Crystal record: MgZnSn2P4O16 (C2/m)

MgZnSn2P4O16 was derived from MgSnP2O8 (C2/m; itself a constructed crystal) by replacing 50% of the Mg by Zn in an ordered pattern.

We optimised the atoms and lattice with plane-wave r2SCAN in VASP, keeping the symmetry. We then ran the hybrid HSE06 (VASP) on the result. For comparison we relaxed it with PBEsol (VASP).

Computing times, on virtual CPUs of a shared Intel Xeon server
Method | k-points | One run
r2SCAN (VASP) | 4×3×4 | 4.1 min on 12 CPUs
PBEsol (VASP) | 4×3×4 | 4.3 min on 2 CPUs
MS1 (VASP) | 4×3×4 | 4.8 min on 6 CPUs
HSE06 (VASP) | 3×2×3 | 14 min on 16 CPUs
One run is the wall time to compute the 24-atom cell from scratch, at fixed geometry with those k-points, plus any analysis of its bands, orbitals and charges, which differs between methods.

The formation energy's elemental references include orthorhombic P.

data_MgZnSn2P4O16
_symmetry_space_group_name_H-M 'C2/m'
_symmetry_Int_Tables_number 12
_cell_length_a 15.108
_cell_length_b 5.275
_cell_length_c 7.913
_cell_angle_alpha 90
_cell_angle_beta 119.42
_cell_angle_gamma 90
loop_
_atom_site_label
_atom_site_fract_x
_atom_site_fract_y
_atom_site_fract_z
O1 0.0307 0 0.7913
O2 0.5341 0 0.292
O3 0.775 0 0.0245
O4 0.2729 0 0.5219
O5 0.1342 0.2609 0.1687
O6 0.3706 0.2587 0.3324
Zn1 0 0 0
Mg1 0 0.5 0.5
P1 0.1264 0 0.7803
P2 0.6291 0 0.2807
Sn1 0.251 0 0.2504

Property | Method and value
Band gap (eV) | r2SCAN gives 3.60, HSE06 gives 4.78, PBEsol gives 2.76
Formation energy (eV/atom) | r2SCAN gives −2.343, PBEsol gives −2.189
Volume per atom (Å³) | r2SCAN gives 11.44, PBEsol gives 11.54
Harmonic-mean electron mass (m_e) | r2SCAN gives 0.493, PBEsol gives 0.477

In r2SCAN the gap is indirect; the valence edge is mainly O p; the conduction edge is mainly Sn s and O s.

At 0 K, the machine-learned potential MACE-MPA-0 finds no imaginary vibration in a supercell of 48 atoms.